Relaxed structures: Ti3SiC

Films of Ti3SiC with (001) faces were cut to different thicknesses. Each has the bulk's composition, and bare surfaces. Indices refer to the conventional cell of the ordered crystal (Pnma). The in-plane lattice was held at the bulk's, and all atoms relaxed.

Ti3SiC (Pnma), relaxed in PBEsol:
{"group": "Pnma", "cell": {"a": 7.154, "b": 3.127, "c": 11.755}, "sites": [["C", "4c", 0.1577, 0.25, 0.0542], ["Si", "4c", 0.0836, 0.75, 0.3276], ["Ti", "4c", 0.0237, 0.25, 0.896], ["Ti", "4c", 0.167, 0.25, 0.4988], ["Ti", "4c", 0.2032, 0.75, 0.7083]]}

Ti3SiC (Pnma), relaxed in r2SCAN+D3(BJ)-ATM:
{"group": "Pnma", "cell": {"a": 7.187, "b": 3.141, "c": 11.776}, "sites": [["C", "4c", 0.1576, 0.25, 0.0543], ["Si", "4c", 0.082, 0.75, 0.3275], ["Ti", "4c", 0.0238, 0.25, 0.8959], ["Ti", "4c", 0.1669, 0.25, 0.4985], ["Ti", "4c", 0.204, 0.75, 0.7088]]}

The (001) surface of Ti3SiC (Pnma), 5.9 Å film, relaxed in r2SCAN:
10
Lattice="7.2176 0 0 0 3.1503 0 0 0 17.8973" pbc="T T F"
Ti 4.969 2.363 6.561
Si 2.968 0.788 6.935
Ti 0.203 0.788 7.748
C 6.123 2.363 8.22
Ti 2.385 2.363 8.94
Ti 4.833 0.788 8.958
C 1.095 0.788 9.677
Ti 7.015 2.363 10.15
Si 4.249 2.363 10.963
Ti 2.249 0.788 11.336

The (001) surface of Ti3SiC (Pnma), 5.9 Å film, relaxed in PBEsol:
10
Lattice="7.1542 0 0 0 3.1273 0 0 0 17.8973" pbc="T T F"
Ti 4.925 2.345 6.576
Si 2.933 0.782 6.941
Ti 0.2 0.782 7.754
C 6.065 2.345 8.236
Ti 2.366 2.345 8.943
Ti 4.788 0.782 8.954
C 1.089 0.782 9.661
Ti 6.954 2.345 10.144
Si 4.221 2.345 10.956
Ti 2.229 0.782 11.322

The (001) surface of Ti3SiC (Pnma), 5.9 Å film, relaxed in r2SCAN+D3(BJ)-ATM:
10
Lattice="7.1873 0 0 0 3.1406 0 0 0 17.8973" pbc="T T F"
Ti 4.95 2.355 6.56
Si 2.95 0.785 6.935
Ti 0.206 0.785 7.747
C 6.097 2.355 8.221
Ti 2.377 2.355 8.941
Ti 4.81 0.785 8.957
C 1.09 0.785 9.677
Ti 6.981 2.355 10.151
Si 4.237 2.355 10.962
Ti 2.237 0.785 11.337

The (001) surface of Ti3SiC (Pnma), 11.8 Å film, relaxed in r2SCAN:
20
Lattice="7.2176 0 0 0 3.1503 0 0 0 23.7748" pbc="T T F"
Ti 4.975 2.363 6.545
Si 2.982 0.788 6.913
Ti 0.207 0.788 7.732
C 6.116 2.363 8.216
Ti 2.425 2.363 8.932
Ti 4.853 0.788 8.961
C 1.129 0.788 9.586
Ti 7.046 2.363 10.161
Si 4.217 2.363 10.97
Ti 2.14 0.788 11.387
Ti 5.748 0.788 12.388
Si 0.608 2.363 12.805
Ti 3.437 2.363 13.614
C 4.738 0.788 14.189
Ti 1.244 0.788 14.813
Ti 6.034 2.363 14.843
C 2.507 2.363 15.559
Ti 3.815 0.788 16.043
Si 6.591 0.788 16.862
Ti 1.366 2.363 17.229

The (001) surface of Ti3SiC (Pnma), 11.8 Å film, relaxed in PBEsol:
20
Lattice="7.1542 0 0 0 3.1273 0 0 0 23.7748" pbc="T T F"
Ti 4.93 2.345 6.571
Si 2.944 0.782 6.934
Ti 0.2 0.782 7.753
C 6.057 2.345 8.245
Ti 4.805 0.782 8.968
Ti 2.403 2.345 8.95
C 1.12 0.782 9.596
Ti 6.98 2.345 10.17
Si 4.198 2.345 10.974
Ti 2.135 0.782 11.384
Ti 5.712 0.782 12.391
Si 0.621 2.345 12.801
Ti 3.403 2.345 13.605
C 4.697 0.782 14.179
Ti 1.228 0.782 14.806
Ti 5.98 2.345 14.825
C 2.48 2.345 15.53
Ti 3.777 0.782 16.021
Si 6.521 0.782 16.841
Ti 1.353 2.345 17.204

The (001) surface of Ti3SiC (Pnma), 11.8 Å film, relaxed in r2SCAN+D3(BJ)-ATM:
20
Lattice="7.1873 0 0 0 3.1406 0 0 0 23.7748" pbc="T T F"
Ti 4.956 2.355 6.553
Si 2.964 0.785 6.923
Ti 0.208 0.785 7.739
C 6.089 2.355 8.226
Ti 2.416 2.355 8.943
Ti 4.829 0.785 8.971
C 1.124 0.785 9.594
Ti 7.013 2.355 10.169
Si 4.202 2.355 10.973
Ti 2.135 0.785 11.391
Ti 5.728 0.785 12.383
Si 0.609 2.355 12.802
Ti 3.419 2.355 13.606
C 4.717 0.785 14.181
Ti 1.236 0.785 14.804
Ti 6.01 2.355 14.832
C 2.496 2.355 15.549
Ti 3.801 0.785 16.036
Si 6.557 0.785 16.852
Ti 1.363 2.355 17.222

The (001) surface of Ti3SiC (Pnma), 17.6 Å film, relaxed in r2SCAN:
30
Lattice="7.2176 0 0 0 3.1503 0 0 0 29.6523" pbc="T T F"
Ti 4.963 2.363 6.53
Si 2.97 0.788 6.896
Ti 0.194 0.788 7.719
C 6.103 2.363 8.203
Ti 4.839 0.788 8.945
Ti 2.413 2.363 8.918
C 1.117 0.788 9.571
Ti 7.034 2.363 10.151
Si 4.202 2.363 10.956
Ti 2.119 0.788 11.378
Ti 5.749 0.788 12.367
Si 0.589 2.363 12.789
Ti 3.438 2.363 13.602
C 4.745 0.788 14.184
Ti 1.205 0.788 14.807
Ti 6.013 2.363 14.846
C 2.473 2.363 15.468
Ti 3.78 0.788 16.05
Si 6.628 0.788 16.863
Ti 1.469 2.363 17.285
Ti 5.098 2.363 18.275
Si 3.015 0.788 18.696
Ti 0.183 0.788 19.502
C 6.1 2.363 20.082
Ti 4.805 0.788 20.734
Ti 2.378 2.363 20.707
C 1.115 0.788 21.449
Ti 7.024 2.363 21.933
Si 4.248 2.363 22.756
Ti 2.254 0.788 23.123

The (001) surface of Ti3SiC (Pnma), 17.6 Å film, relaxed in PBEsol:
30
Lattice="7.1542 0 0 0 3.1273 0 0 0 29.6523" pbc="T T F"
Ti 4.922 2.345 6.571
Si 2.934 0.782 6.931
Ti 0.19 0.782 7.756
C 6.047 2.345 8.248
Ti 2.393 2.345 8.949
Ti 4.794 0.782 8.968
C 1.111 0.782 9.596
Ti 6.971 2.345 10.176
Si 4.183 2.345 10.975
Ti 2.115 0.782 11.39
Ti 5.709 0.782 12.384
Si 0.602 2.345 12.801
Ti 3.406 2.345 13.606
C 4.705 0.782 14.188
Ti 1.193 0.782 14.812
Ti 5.961 2.345 14.84
C 2.45 2.345 15.465
Ti 3.748 0.782 16.046
Si 6.552 0.782 16.852
Ti 1.445 2.345 17.269
Ti 5.04 2.345 18.263
Si 2.971 0.782 18.678
Ti 0.183 0.782 19.477
C 6.044 2.345 20.057
Ti 4.761 0.782 20.703
Ti 2.36 2.345 20.685
C 1.108 0.782 21.405
Ti 6.965 2.345 21.896
Si 4.22 2.345 22.721
Ti 2.233 0.782 23.081

The (001) surface of Ti3SiC (Pnma), 17.6 Å film, relaxed in r2SCAN+D3(BJ)-ATM:
30
Lattice="7.1873 0 0 0 3.1406 0 0 0 29.6523" pbc="T T F"
Ti 4.947 2.355 6.548
Si 2.953 0.785 6.916
Ti 0.197 0.785 7.736
C 6.078 2.355 8.223
Ti 2.406 2.355 8.939
Ti 4.818 0.785 8.964
C 1.114 0.785 9.588
Ti 7.003 2.355 10.169
Si 4.189 2.355 10.969
Ti 2.115 0.785 11.392
Ti 5.729 0.785 12.373
Si 0.591 2.355 12.796
Ti 3.422 2.355 13.603
C 4.725 0.785 14.185
Ti 1.198 0.785 14.807
Ti 5.989 2.355 14.846
C 2.462 2.355 15.467
Ti 3.766 0.785 16.05
Si 6.596 0.785 16.856
Ti 1.458 2.355 17.279
Ti 5.072 2.355 18.26
Si 2.998 0.785 18.683
Ti 0.184 0.785 19.483
C 6.073 2.355 20.064
Ti 4.782 0.785 20.714
Ti 2.369 2.355 20.688
C 1.109 0.785 21.43
Ti 6.99 2.355 21.916
Si 4.234 2.355 22.736
Ti 2.241 0.785 23.105
